Relaxed surfaces of Te5Sr6Sb2Mg2 (R-3m)

Miller indices refer to the conventional cell with roughly a = 4.7 Å, c = 82.6 Å. A slab's termination, or an adsorbate's site, needn't be the most stable one. Unless it was free, the lattice is the bulk crystal's, which may come from another functional.

A (10-17) slab (6 Mg, 6 Sb, 18 Sr and 15 Te atoms), relaxed in r2SCAN+rVV10:
45
Lattice="4.6824 0 0 -2.3412 29.1125 0 0 0 29.51" pbc="T T F"
Sr 2.341 14.051 8.207
Te 0 16.289 8.343
Sr 2.341 18.485 9.165
Te 0 20.731 9.586
Sb 0 12.288 9.653
Sr 2.341 22.938 10.349
Mg 0 9.776 10.836
Te 0 25.201 10.853
Mg 2.341 11.918 11.308
Sr 2.341 27.402 11.629
Sr 0 15.131 11.7
Te 2.341 0.557 12.148
Sb 2.341 9.051 12.078
Te 2.341 17.451 12.249
Sr 0 19.728 12.841
Sr 0 2.761 12.928
Te 2.341 5.008 13.483
Te 2.341 21.994 13.454
Sb 2.341 13.593 13.613
Sr 0 7.321 13.934
Sr 0 24.232 14.11
Mg 2.341 10.77 14.365
Te 2.341 26.477 14.755
Mg 0 13.07 15.145
Sr 0 28.721 15.4
Sr 2.341 16.52 15.576
Sb 0 10.247 15.897
Te 0 18.832 16.027
Te 0 1.847 16.056
Sr 2.341 21.08 16.583
Sr 2.341 4.113 16.669
Te 0 6.39 17.261
Sb 0 14.789 17.432
Te 0 23.284 17.362
Sr 2.341 8.709 17.81
Sr 2.341 25.551 17.881
Mg 0 11.922 18.202
Mg 2.341 14.065 18.674
Te 0 27.752 18.657
Sr 0 0.903 19.161
Te 2.341 3.11 19.924
Sb 2.341 11.552 19.857
Sr 0 5.356 20.345
Te 2.341 7.552 21.167
Sr 0 9.79 21.303

A (1 0 -1 13) slab (6 Mg, 6 Sb, 18 Sr and 15 Te atoms), relaxed in r2SCAN+rVV10:
45
Lattice="4.6824 0 0 -2.3412 32.6618 0 0 0 25.4285" pbc="T T F"
Sb 0 13.494 7.595
Te 2.341 18.914 8.863
Sr 0 21.204 8.921
Te 2.341 23.628 8.913
Mg 2.341 13.544 9.05
Sr 0 16.478 9.029
Sr 0 25.947 9.173
Te 2.341 28.335 9.205
Mg 0 11.462 9.401
Te 0 0.393 9.47
Sr 0 30.668 9.46
Sr 2.341 2.708 9.741
Te 0 5.133 9.726
Sr 2.341 7.342 10.079
Sb 2.341 10.575 10.728
Sb 2.341 15.457 11.267
Te 0 21.101 12.172
Sr 2.341 23.415 12.242
Sr 2.341 18.606 12.265
Mg 2.341 12.884 12.528
Te 0 25.775 12.452
Sr 2.341 28.125 12.568
Te 0 30.48 12.714
Sr 0 0.173 12.86
Mg 0 15.414 12.901
Te 2.341 2.524 12.977
Sr 0 4.883 13.186
Sr 0 9.693 13.164
Te 2.341 7.198 13.257
Sb 0 12.842 14.162
Sb 0 17.724 14.7
Sr 0 20.957 15.349
Te 2.341 23.166 15.703
Sr 0 25.591 15.687
Mg 2.341 16.836 16.027
Te 2.341 27.905 15.959
Sr 0 30.292 15.969
Te 2.341 32.625 16.224
Sr 2.341 2.351 16.255
Sr 2.341 11.821 16.399
Mg 0 14.754 16.379
Te 0 4.67 16.516
Sr 2.341 7.094 16.507
Te 0 9.385 16.566
Sb 2.341 14.804 17.833

A (1 0 -1 10) slab (6 Mg, 6 Sb, 18 Sr and 15 Te atoms), relaxed in r2SCAN+rVV10 with the first 18 atoms held:
45
Lattice="4.6824 0 0 0 30.6712 0 0 0 27.7139" pbc="T T F"
Te 0 14.188 11.666
Sr 2.341 16.524 12.025
Te 0 18.857 12.385
Sb 0 5.879 12.734
Sr 2.341 21.19 12.746
Te 0 23.523 13.106
Sb 0 10.495 13.479
Sr 2.341 25.856 13.467
Te 0 28.189 13.827
Sr 2.341 30.521 14.188
Te 0 2.186 14.547
Mg 0 7.892 14.757
Sr 2.341 4.59 14.873
Sr 0 13.572 14.98
Mg 2.341 10.27 15.096
Te 2.341 15.975 15.306
Sr 0 18.312 15.665
Te 2.341 20.644 16.026
Te 2.341 12.531 7.973
Sr 0 10.297 8.118
Sr 0 14.852 8.507
Te 2.341 17.149 8.655
Sr 0 19.434 9.203
Te 2.341 21.795 9.39
Sb 2.341 8.646 9.725
Sr 0 24.061 9.903
Te 2.341 26.464 10.113
Sr 0 28.712 10.628
Te 2.341 0.516 10.805
Mg 2.341 6.382 11.311
Sr 0 2.665 11.437
Mg 0 8.596 11.429
Sr 2.341 11.809 11.433
Sb 2.341 7.568 16.211
Sr 0 22.975 16.325
Te 2.341 25.316 16.782
Sb 2.341 12.224 17.071
Sr 0 27.655 17.064
Te 2.341 29.963 17.482
Sr 0 1.657 17.799
Te 2.341 3.911 18.184
Sr 0 6.368 18.378
Mg 0 11.464 18.388
Mg 2.341 9.448 18.457
Sb 0 9.204 19.98

A (10-14) slab (6 Mg, 6 Sb, 18 Sr and 15 Te atoms), relaxed in r2SCAN+rVV10 with the first 28 atoms held:
45
Lattice="4.6824 0 0 0 28.0579 0 0 0 31.9227" pbc="T T F"
Sr 2.341 2.16 12.466
Sb 2.341 16.161 12.472
Sr 0 22.361 12.632
Mg 2.341 13.315 13.031
Te 0 4.319 13.42
Te 2.341 24.52 13.585
Mg 0 15.524 13.975
Sr 2.341 6.478 14.373
Sb 0 12.678 14.533
Sr 0 26.68 14.539
Sr 2.341 18.743 14.72
Te 0 8.641 15.326
Te 2.341 0.781 15.492
Te 0 20.979 15.658
Sr 2.341 10.878 16.265
Sr 0 2.941 16.446
Sb 0 16.943 16.451
Sr 2.341 23.143 16.611
Mg 0 14.097 17.01
Te 2.341 5.101 17.399
Te 0 25.302 17.564
Mg 2.341 16.305 17.954
Sr 0 7.259 18.353
Sb 2.341 13.459 18.513
Sr 2.341 27.461 18.518
Sr 0 19.524 18.699
Te 2.341 9.423 19.305
Te 0 1.563 19.471
Te 0 19.38 7.979
Sr 2.341 21.446 8.759
Te 0 23.769 9.632
Sr 2.341 25.85 10.588
Sr 0 18.032 10.8
Te 0 0.04 11.479
Te 2.341 20.226 11.885
Sr 0 11.647 20.154
Sr 2.341 3.742 20.316
Sb 2.341 17.944 20.455
Mg 2.341 14.872 20.935
Te 0 5.839 21.474
Mg 0 17.016 21.635
Sr 2.341 8.001 22.202
Sb 0 14.397 22.544
Te 0 10.176 23.295
Sr 2.341 12.38 23.706
